Relaxed structures from a DFT study of a vacancy of Zn next to a vacancy of Zn in InGaZnO4 (P2/m); Ga and Zn ordered in rows

They can include metastable forms, forms that only their symmetry keeps from distorting, and reference structures, such as a clean host or a free molecule. Many lattices were held, and may come from another functional. Learned potentials proposed many of the starting structures, and made any amorphous part.

A supercell with the defect (24 Ga, 24 In, 96 O and 22 Zn atoms, charge -1, net moment 1 μB), relaxed in HSE06:
166
Lattice="-6.6269 -7.6318 8.5523 -6.6422 7.5823 -8.6074 -3.3892 -9.5682 -8.6349" pbc="T T T"
O -9.936 -1.951 -14.812
Ga -8.416 -2.936 -14.578
O -6.7 -5.78 -12.804
O -10.002 -0.04 -12.817
O -9.982 -5.776 -12.742
O -11.663 -2.895 -12.739
O -8.325 -2.903 -12.704
O -8.287 2.842 -12.63
In -11.674 -4.83 -11.817
In -8.367 -4.844 -11.689
In -10.032 -1.953 -11.718
In -8.347 0.888 -11.707
In -6.697 -1.948 -11.572
O -11.697 -6.727 -10.738
O -6.717 -3.895 -10.655
O -8.396 -1.005 -10.653
O -8.365 -6.743 -10.579
O -10.032 -3.871 -10.584
Zn -11.677 -6.708 -8.756
Zn -5.026 -6.758 -8.695
Ga -10.041 -3.886 -8.652
Zn -6.696 -3.88 -8.674
Zn -8.355 -1.006 -8.674
Ga -8.377 -6.742 -8.64
Ga -5.036 -0.992 -8.578
Ga -6.7 1.864 -8.59
O -13.389 -7.698 -8.498
O -6.769 -7.715 -8.461
O -8.428 -4.856 -8.441
O -10.086 -1.999 -8.401
O -6.865 3.666 -8.354
O -9.988 -7.646 -8.341
O -11.646 -4.788 -8.313
O -4.99 -4.79 -8.293
O -6.637 -1.931 -8.323
O -8.304 0.916 -8.26
O -13.526 -9.682 -6.673
O -14.984 -6.747 -6.452
O -8.405 -6.743 -6.48
O -10.049 -3.914 -6.47
O -5.064 -1.024 -6.454
O -6.794 -9.567 -6.431
O -9.998 -9.543 -6.378
O -11.625 -6.713 -6.38
O -3.399 -3.898 -6.439
O -11.688 -1.038 -6.385
O -6.69 1.809 -6.39
Ga -3.345 -7.662 -6.251
O -4.996 -6.679 -6.296
O -13.25 -3.805 -6.31
O -6.625 -3.826 -6.348
O -8.257 -0.977 -6.345
O -9.948 1.867 -6.277
O -8.372 4.682 -6.295
Ga -8.369 -10.508 -6.176
Zn -5.021 -10.497 -6.233
Ga -10.005 -7.664 -6.183
Ga -11.653 -4.823 -6.152
Ga -5.009 -4.812 -6.151
Zn -6.607 3.807 -6.219
O -4.912 4.832 -6.244
Zn -11.738 -10.51 -6.125
Zn -13.334 -7.724 -6.12
Zn -6.697 -7.656 -6.077
Zn -8.346 -4.813 -6.068
Zn -9.97 -1.978 -6.104
Zn -3.365 -1.957 -6.095
Ga -6.656 -1.947 -6.141
Ga -8.302 0.919 -6.145
Zn -4.986 0.92 -6.041
O -6.766 -13.411 -4.207
O -8.382 -10.517 -4.228
O -10.001 -7.678 -4.239
O -11.655 -4.862 -4.229
O -5.024 -4.791 -4.196
O -6.641 -1.957 -4.201
O -8.324 0.906 -4.2
O -9.995 -13.3 -4.142
O -11.693 -10.475 -4.13
O -13.293 -7.723 -4.132
O -6.673 -7.636 -4.086
O -8.305 -4.803 -4.082
O -9.861 -1.971 -4.125
O -3.4 -1.965 -4.107
O -11.697 0.84 -3.957
O -4.952 0.913 -4.048
In -11.701 -12.414 -3.164
In -8.352 -12.396 -3.089
In -10.016 -9.573 -3.124
In -6.684 -9.566 -3.141
In -11.659 -6.737 -3.126
In -8.336 -6.725 -3.097
In -5.01 -6.707 -3.114
In -9.974 -3.889 -3.056
In -6.662 -3.858 -3.069
In -3.366 -3.863 -3.059
In -11.505 -1.106 -3.107
In -8.267 -1.003 -3.097
In -1.793 -1.05 -3.135
In -9.957 1.867 -3.067
In -6.643 1.89 -3.118
In -3.32 1.894 -3.063
In -13.269 -3.879 -2.988
In -5.012 -0.987 -3.046
O -11.604 -2.96 -2.161
O -11.67 -14.364 -2.142
O -6.692 -11.47 -2.12
O -8.36 -8.645 -2.102
O -9.999 -5.826 -2.096
O -3.384 -5.763 -2.06
O -6.666 -0.023 -2.077
O -8.384 -14.332 -2
O -10.031 -11.47 -1.993
O -11.639 -8.624 -1.968
O -5.034 -8.597 -1.965
O -13.311 -5.83 -1.988
O -6.667 -5.761 -1.955
O -8.287 -2.905 -1.952
O -5.024 -2.903 -2.049
O -1.716 -2.848 -1.959
O -9.878 -0.035 -1.995
O -3.299 -0.036 -1.962
O -12.569 -0.483 -1.205
Zn -6.683 -11.439 -0.138
Zn -8.333 -8.611 -0.132
Zn -10.006 -5.733 -0.126
Zn -3.352 -5.74 -0.076
Zn -4.983 -2.875 -0.058
O -11.856 -0.623 -0.12
Ga -9.952 -0.001 -0.085
Zn -6.663 -0.017 -0.091
Ga -8.385 -14.324 -0.037
Ga -10.018 -11.502 -0.047
Ga -5.041 -8.601 -0.04
Ga -6.682 -5.755 -0.029
Ga -8.342 -2.917 -0.015
Ga -1.697 -2.868 -0.002
Ga -3.334 -0.04 0.01
O -8.38 -12.43 0.13
O -10.04 -9.608 0.182
O -11.699 -6.745 0.176
O -5.082 -6.733 0.218
O -6.7 -3.885 0.219
O -8.381 -1.017 0.169
O -9.961 -15.154 0.326
O -6.631 -9.51 0.313
O -8.266 -6.691 0.33
O -3.305 -3.824 0.34
O -1.856 -1.069 0.285
O -4.97 -0.926 0.291
O -9.812 -3.91 0.388
O -6.689 -5.762 2.244
O -8.328 -2.855 2.201
O -8.262 -8.574 2.331
Ga -9.949 -3.812 2.346
O -4.921 -2.817 2.263
Ga -8.28 -6.693 2.448
O -9.878 -5.75 2.384
Zn -8.309 -12.411 2.544
Ga -6.643 -9.524 2.494
Zn -6.642 -3.792 2.49
Ga -3.315 -3.812 2.467
Zn -5 -6.696 2.586
O -6.667 -9.453 4.491
O -8.194 -6.755 4.513
In -6.624 -5.594 5.45
